Relaxed point defects in Te4In4I4PbMg (P3m1)

Each is one defect in a periodic cell, named by the atoms that it adds and removes. Nearby atoms may have rearranged, and its site needn't be the most stable one. Unless it was free, the lattice is the bulk crystal's, which may come from another functional.

One interstitial H atom (HI36In36Mg9Pb9Te36, charge +1), loosely relaxed in r2SCAN+rVV10:
127
Lattice="12.9314 0 0 6.4657 11.1989 0 0 0 32.0436" pbc="T T T"
Te 4.381 2.532 0.034
Te 12.82 2.564 0.021
Te 8.628 9.821 0.035
Te 8.608 2.482 0.081
Te 6.456 6.209 0.076
Te 10.767 6.216 0.072
Te 15.083 6.235 0.056
Te 12.942 9.945 0.051
Te 17.246 9.956 0.061
In 2.121 1.229 0.958
In 6.478 1.205 1.467
In 10.741 1.221 1.469
In 4.286 5.008 1.468
In 8.611 4.97 1.468
In 12.936 5.024 1.47
In 6.423 8.682 1.47
In 10.826 8.688 1.47
In 15.092 8.714 1.46
H 2.094 1.258 2.877
In 6.472 1.204 4.243
In 10.74 1.222 4.246
In 4.282 5.002 4.244
In 8.606 4.969 4.242
In 12.934 5.019 4.246
In 6.422 8.679 4.245
In 10.821 8.687 4.244
In 15.088 8.713 4.245
In 2.114 1.226 4.767
Te 8.601 2.48 5.63
Te 6.45 6.204 5.637
Te 10.762 6.213 5.64
Te 17.239 9.953 5.65
Te 4.381 2.53 5.683
Te 12.809 2.566 5.706
Te 15.08 6.235 5.654
Te 8.624 9.813 5.686
Te 12.939 9.943 5.659
Te 2.156 1.246 9.016
Te 6.472 1.246 9.018
Te 10.777 1.245 9.019
Te 4.314 4.983 9.019
Te 8.623 4.98 9.007
Te 12.937 4.984 9.02
Te 6.466 8.712 9.017
Te 10.782 8.712 9.018
Te 15.091 8.713 9.013
In 4.318 2.495 10.405
In 8.626 2.498 10.408
In 12.931 2.496 10.408
In 6.475 6.224 10.408
In 10.777 6.224 10.407
In 15.093 6.231 10.411
In 8.625 9.954 10.407
In 12.94 9.958 10.409
In 17.245 9.957 10.411
In 4.312 2.49 13.185
In 8.625 2.495 13.188
In 12.936 2.492 13.187
In 6.473 6.224 13.187
In 10.778 6.224 13.187
In 15.092 6.227 13.19
In 8.625 9.959 13.187
In 12.936 9.958 13.188
In 17.244 9.957 13.189
Te 2.157 1.246 14.567
Te 6.467 1.247 14.563
Te 10.778 1.247 14.564
Te 4.314 4.977 14.563
Te 8.623 4.979 14.57
Te 12.934 4.98 14.564
Te 6.468 8.712 14.564
Te 10.778 8.712 14.565
Te 15.087 8.712 14.57
I 4.314 2.492 17.962
I 8.623 2.493 17.961
I 12.936 2.494 17.963
I 6.469 6.226 17.961
I 10.774 6.224 17.959
I 15.091 6.222 17.96
I 8.624 9.96 17.964
I 12.934 9.96 17.96
I 17.243 9.958 17.962
Pb 4.311 0.001 19.986
Pb 8.619 0.001 19.985
Pb 12.929 0 19.985
Pb 2.155 3.733 19.987
Pb 6.466 3.734 19.985
Pb 10.775 3.733 19.986
Pb 4.309 7.465 19.985
Pb 8.619 7.466 19.985
Pb 12.928 7.464 19.979
I 2.151 1.239 22.009
I 6.462 1.243 22.011
I 10.771 1.242 22.01
I 4.307 4.975 22.011
I 8.617 4.975 22.01
I 12.926 4.974 22.008
I 6.46 8.707 22.009
I 10.771 8.707 22.007
I 15.078 8.705 22.005
I 4.309 2.488 25.445
I 8.622 2.491 25.441
I 12.934 2.489 25.444
I 6.468 6.222 25.441
I 10.776 6.222 25.44
I 15.088 6.222 25.44
I 8.622 9.957 25.444
I 12.932 9.955 25.439
I 17.243 9.955 25.439
Mg 0.001 0.002 27.035
Mg 4.319 0.002 27.038
Mg 8.626 0.003 27.033
Mg 2.16 3.742 27.038
Mg 6.472 3.738 27.039
Mg 10.78 3.739 27.038
Mg 4.315 7.471 27.034
Mg 8.626 7.468 27.039
Mg 12.939 7.472 27.034
I 2.164 1.253 28.683
I 6.479 1.25 28.666
I 10.785 1.252 28.666
I 4.319 4.99 28.668
I 8.633 4.986 28.675
I 12.944 4.993 28.667
I 6.474 8.72 28.667
I 10.791 8.719 28.668
I 15.099 8.72 28.665

One interstitial H atom (HI36In36Mg9Pb9Te36, charge -1), relaxed in r2SCAN+rVV10:
127
Lattice="12.9314 0 0 6.4657 11.1989 0 0 0 32.0436" pbc="T T T"
Te 4.307 2.486 0.082
Te 8.618 2.484 0.084
Te 12.93 2.486 0.083
Te 6.459 6.217 0.082
Te 10.774 6.219 0.082
Te 15.083 6.219 0.083
Te 8.617 9.952 0.083
Te 12.929 9.95 0.084
Te 17.238 9.952 0.081
In 2.151 1.239 1.465
In 6.46 1.239 1.465
In 10.772 1.238 1.465
In 4.303 4.971 1.465
In 8.614 4.972 1.463
In 12.925 4.972 1.466
In 6.459 8.704 1.464
In 10.77 8.705 1.465
In 15.082 8.704 1.466
In 2.145 1.235 4.244
In 6.459 1.234 4.244
In 10.767 1.236 4.244
In 4.301 4.97 4.244
In 8.61 4.968 4.242
In 12.922 4.969 4.245
In 6.456 8.701 4.242
In 10.767 8.702 4.244
In 15.077 8.702 4.245
Te 4.303 2.481 5.626
Te 8.613 2.482 5.63
Te 12.922 2.482 5.63
Te 6.458 6.215 5.63
Te 10.767 6.214 5.626
Te 15.078 6.216 5.631
Te 8.612 9.946 5.628
Te 12.923 9.947 5.631
Te 17.234 9.947 5.629
Te 2.162 1.249 9
Te 6.467 1.248 9.005
Te 10.78 1.242 9.016
Te 4.313 4.977 9.003
Te 8.628 4.984 9.003
Te 12.931 4.982 9.007
Te 6.465 8.714 9.018
Te 10.778 8.707 9.003
Te 15.095 8.714 9.015
In 4.315 2.493 10.404
In 8.623 2.497 10.396
In 12.942 2.494 10.395
In 6.471 6.22 10.397
In 10.781 6.226 10.411
In 15.092 6.221 10.396
In 8.63 9.962 10.395
In 12.933 9.959 10.395
In 17.246 9.959 10.426
In 4.315 2.491 13.185
In 8.621 2.502 13.172
In 12.941 2.501 13.17
In 6.475 6.22 13.173
In 10.781 6.228 13.195
In 15.088 6.221 13.172
In 8.637 9.959 13.171
In 12.929 9.958 13.172
In 17.249 9.965 13.207
Te 10.78 1.276 14.542
Te 6.491 8.703 14.54
Te 15.073 8.704 14.543
Te 2.155 1.245 14.557
Te 6.472 1.244 14.558
Te 4.313 4.982 14.556
Te 8.62 4.978 14.567
Te 12.939 4.977 14.563
Te 10.78 8.719 14.568
I 17.263 9.966 17.524
I 4.32 2.49 17.944
I 10.798 6.233 17.888
I 8.655 2.459 17.994
I 12.937 2.461 18.011
I 6.457 6.267 17.992
I 15.152 6.272 18.006
I 8.6 9.974 18.012
I 13.009 9.982 18.007
Pb 10.79 3.761 19.947
Pb 8.655 7.461 19.946
Pb 12.942 7.468 19.946
Pb 4.337 0.007 19.993
Pb 2.178 3.744 19.994
Pb 6.473 3.735 19.978
Pb 17.269 7.801 20.031
Pb 15.392 11.052 20.034
Pb 19.151 11.054 20.069
H 17.275 9.972 20.528
I 2.146 1.23 21.962
I 6.533 1.222 21.956
I 4.33 5.044 21.956
I 8.618 4.971 21.998
I 12.943 4.988 22.001
I 10.796 8.711 22.002
I 10.797 1.443 22.126
I 6.65 8.625 22.124
I 14.952 8.629 22.11
I 4.313 2.49 25.436
I 10.777 6.222 25.441
I 17.244 9.955 25.44
I 8.616 2.494 25.453
I 12.946 2.495 25.455
I 6.467 6.214 25.455
I 15.09 6.216 25.45
I 8.634 9.963 25.455
I 12.929 9.96 25.451
Mg 0.009 0.006 27.037
Mg 4.32 0.014 27.045
Mg 8.626 0.006 27.037
Mg 2.171 3.737 27.045
Mg 6.464 3.733 27.045
Mg 10.783 3.739 27.039
Mg 4.316 7.469 27.038
Mg 8.628 7.47 27.04
Mg 12.937 7.471 27.038
I 2.168 1.255 28.677
I 6.481 1.254 28.679
I 10.79 1.253 28.666
I 4.324 4.99 28.68
I 8.636 4.987 28.672
I 12.942 4.99 28.671
I 6.475 8.723 28.667
I 10.79 8.718 28.672
I 15.1 8.722 28.666

One interstitial H atom (HI36In36Mg9Pb9Te36, atomic moments summing to 0.6 μB), loosely relaxed in r2SCAN+rVV10:
127
Lattice="12.9314 0 0 6.4657 11.1989 0 0 0 32.0436" pbc="T T T"
Te 8.61 2.479 0.112
Te 6.451 6.216 0.111
Te 10.782 6.225 0.104
Te 15.088 6.221 0.087
Te 12.933 9.954 0.089
Te 17.246 9.958 0.097
In 2.125 1.223 0.962
In 6.432 1.245 1.462
In 10.788 1.254 1.466
In 4.295 4.944 1.464
In 8.62 4.977 1.471
In 12.937 4.958 1.467
In 6.479 8.714 1.466
In 10.763 8.723 1.467
In 15.087 8.708 1.47
H 2.106 1.219 2.87
In 6.425 1.244 4.246
In 4.289 4.94 4.248
In 8.617 4.978 4.243
In 15.087 8.707 4.246
In 10.785 1.258 4.25
In 12.939 4.956 4.254
In 6.48 8.712 4.251
In 10.762 8.728 4.255
In 2.105 1.212 4.796
Te 8.602 2.477 5.6
Te 6.444 6.213 5.602
Te 10.782 6.226 5.611
Te 15.09 6.22 5.635
Te 12.936 9.957 5.631
Te 17.247 9.96 5.618
Te 4.413 2.545 5.781
Te 12.768 2.579 5.815
Te 8.617 9.764 5.817
Te 2.157 1.248 9.031
Te 6.474 1.24 9.026
Te 10.773 1.238 9.031
Te 4.309 4.99 9.024
Te 8.623 4.98 9.009
Te 12.937 4.99 9.031
Te 6.457 8.714 9.032
Te 10.787 8.712 9.027
Te 15.088 8.712 9.015
In 4.324 2.5 10.401
In 8.624 2.499 10.407
In 12.927 2.498 10.404
In 6.473 6.222 10.405
In 10.774 6.224 10.407
In 15.092 6.236 10.419
In 8.625 9.951 10.404
In 12.944 9.955 10.417
In 17.233 9.953 10.42
In 4.318 2.495 13.179
In 8.625 2.495 13.185
In 12.934 2.494 13.181
In 6.47 6.225 13.184
In 10.778 6.226 13.185
In 15.092 6.236 13.197
In 8.625 9.958 13.181
In 12.943 9.957 13.196
In 17.237 9.955 13.197
Te 2.158 1.248 14.559
Te 6.468 1.249 14.57
Te 10.778 1.248 14.569
Te 4.314 4.978 14.57
Te 8.622 4.98 14.571
Te 12.932 4.979 14.567
Te 6.469 8.712 14.567
Te 10.777 8.712 14.569
Te 15.087 8.713 14.595
I 4.313 2.492 17.96
I 8.622 2.492 17.961
I 12.934 2.492 17.964
I 6.467 6.227 17.96
I 10.771 6.222 17.958
I 15.089 6.219 17.959
I 8.622 9.959 17.964
I 12.93 9.96 17.962
I 17.244 9.959 17.964
Pb 4.309 0.001 19.985
Pb 8.619 0.001 19.983
Pb 12.929 0 19.985
Pb 2.155 3.731 19.985
Pb 6.465 3.734 19.982
Pb 10.773 3.733 19.984
Pb 8.618 7.465 19.984
Pb 12.926 7.462 19.976
Pb 17.24 7.465 19.981
I 2.151 1.241 22.005
I 6.462 1.243 22.004
I 10.77 1.242 22.003
I 4.307 4.975 22.005
I 8.615 4.974 22.003
I 12.926 4.973 22.002
I 6.459 8.706 22.003
I 10.771 8.706 22
I 15.077 8.706 21.996
I 4.313 2.49 25.438
I 8.624 2.495 25.435
I 12.932 2.49 25.44
I 6.472 6.22 25.435
I 10.773 6.22 25.434
I 15.089 6.224 25.42
I 8.622 9.955 25.44
I 12.934 9.955 25.42
I 17.242 9.954 25.421
Mg 4.324 0.002 27.039
Mg 8.626 -0.001 27.033
Mg 12.929 0 27.04
Mg 6.475 3.74 27.05
Mg 10.778 3.74 27.049
Mg 15.093 3.747 27.039
Mg 8.627 7.467 27.05
Mg 12.943 7.473 27.032
Mg 17.242 7.472 27.034
I 6.487 1.246 28.652
I 10.777 1.245 28.651
I 2.167 1.255 28.657
I 4.318 4.999 28.652
I 8.633 4.987 28.675
I 12.945 5 28.651
I 6.464 8.715 28.652
I 10.801 8.717 28.65
I 15.098 8.72 28.658
Te 4.415 2.549 31.979
Te 12.79 2.571 31.969
Te 8.621 9.787 31.967
